Relaxed surfaces of NaVO2 (R-3m)

Miller indices refer to the conventional cell with roughly a = 3.0 Å, c = 16.0 Å. A slab's termination, or an adsorbate's site, needn't be the most stable one. Unless it was free, the lattice is the bulk crystal's, which may come from another functional.

A (0001) slab with OH added as an adsorbate (1 H, 16 Na, 33 O and 16 V atoms, net moment 0.8 μB), relaxed in r2SCAN with the first 36 atoms held:
66
Lattice="5.2243 5.8905 0 -5.2243 5.8905 0 0 0 25.5385" pbc="T T F"
Na 1.82 2.693 6.284
Na -0.791 4.672 6.285
Na 1.82 8.584 6.284
Na -0.791 10.562 6.285
O -1.697 3.012 7.719
O 0.916 4.352 7.719
O -1.697 8.903 7.719
O 0.916 10.243 7.719
O 0.932 1.459 7.852
O -1.681 5.908 7.852
O 3.543 5.908 7.852
O 0.932 7.35 7.852
V 0.047 2.954 8.826
V -2.566 4.408 8.823
V 2.659 4.408 8.823
V -5.126 5.889 8.834
V 0.098 5.889 8.834
V -2.513 7.37 8.837
V 2.711 7.37 8.837
V 0.047 8.845 8.826
O -0.807 1.501 9.944
O 1.863 2.944 9.926
O -0.751 4.421 9.923
O -3.42 5.864 9.94
O 1.805 5.864 9.94
O -0.807 7.392 9.944
O 1.863 8.834 9.926
O -0.751 10.312 9.923
Na 0.952 1.473 11.519
Na -1.653 2.957 11.539
Na 0.952 4.418 11.519
Na -1.668 5.878 11.499
Na 3.556 5.878 11.499
Na 0.952 7.363 11.519
Na -1.653 8.848 11.539
Na 0.952 10.308 11.519
O 0.066 2.957 13.067
O -2.573 4.404 13.102
O 2.684 4.42 13.134
O -5.175 5.878 13.128
O 0.066 5.908 13.109
O 2.707 7.347 13.116
O -2.542 7.37 13.078
O 0.09 8.838 13.121
V -0.799 1.477 14.217
V 1.821 2.926 14.176
V -0.749 4.391 14.174
V -3.362 5.877 14.194
V 1.862 5.912 14.23
V -0.789 7.373 14.201
V -0.745 10.311 14.241
V 1.819 8.838 14.253
O 0.99 1.487 15.187
O -1.602 2.942 15.2
O 0.995 4.436 15.236
O -1.607 5.856 15.205
O 1 7.351 15.224
O -1.598 8.809 15.213
O 1.038 10.351 15.343
O 3.614 5.829 15.358
Na 0.171 0.196 16.714
Na 2.592 4.152 16.706
Na -0.064 6.185 16.838
Na -2.285 4.243 16.852
O -1.082 5.135 18.427
H -1.05 5.08 19.38

A (0001) slab (16 Na, 32 O and 16 V atoms, net moment 1.5 μB), relaxed in r2SCAN with the first 36 atoms held:
64
Lattice="5.2243 5.8905 0 -5.2243 5.8905 0 0 0 25.5385" pbc="T T F"
Na 1.82 2.693 6.284
Na -0.791 4.672 6.285
Na 1.82 8.584 6.284
Na -0.791 10.562 6.285
O -1.697 3.012 7.719
O 0.916 4.352 7.719
O -1.697 8.903 7.719
O 0.916 10.243 7.719
O 0.932 1.459 7.852
O -1.681 5.908 7.852
O 3.543 5.908 7.852
O 0.932 7.35 7.852
V 0.047 2.954 8.826
V -2.566 4.408 8.823
V 2.659 4.408 8.823
V -5.126 5.889 8.834
V 0.098 5.889 8.834
V -2.513 7.37 8.837
V 2.711 7.37 8.837
V 0.047 8.845 8.826
O -0.807 1.501 9.944
O 1.863 2.944 9.926
O -0.751 4.421 9.923
O -3.42 5.864 9.94
O 1.805 5.864 9.94
O -0.807 7.392 9.944
O 1.863 8.834 9.926
O -0.751 10.312 9.923
Na 0.952 1.473 11.519
Na -1.653 2.957 11.539
Na 0.952 4.418 11.519
Na -1.668 5.878 11.499
Na 3.556 5.878 11.499
Na 0.952 7.363 11.519
Na -1.653 8.848 11.539
Na 0.952 10.308 11.519
O 0.093 2.964 13.094
O -2.566 4.414 13.117
O 2.66 4.413 13.118
O -5.181 5.895 13.117
O 0.043 5.893 13.117
O -2.518 7.342 13.096
O 2.706 7.342 13.095
O 0.093 8.854 13.091
V -0.804 1.468 14.205
V 1.806 2.944 14.207
V -0.752 4.418 14.211
V -3.362 5.888 14.212
V 1.862 5.887 14.212
V -0.804 7.362 14.205
V 1.808 8.835 14.204
V -0.752 10.305 14.21
O 0.977 1.482 15.192
O -1.63 2.927 15.193
O 0.975 7.373 15.19
O -1.629 8.817 15.196
O 1.001 4.47 15.311
O -1.62 5.825 15.316
O 3.605 5.827 15.313
O 0.999 10.361 15.308
Na 0.089 6.129 16.749
Na 0.09 0.238 16.751
Na -2.522 4.167 16.752
Na 2.709 4.172 16.754
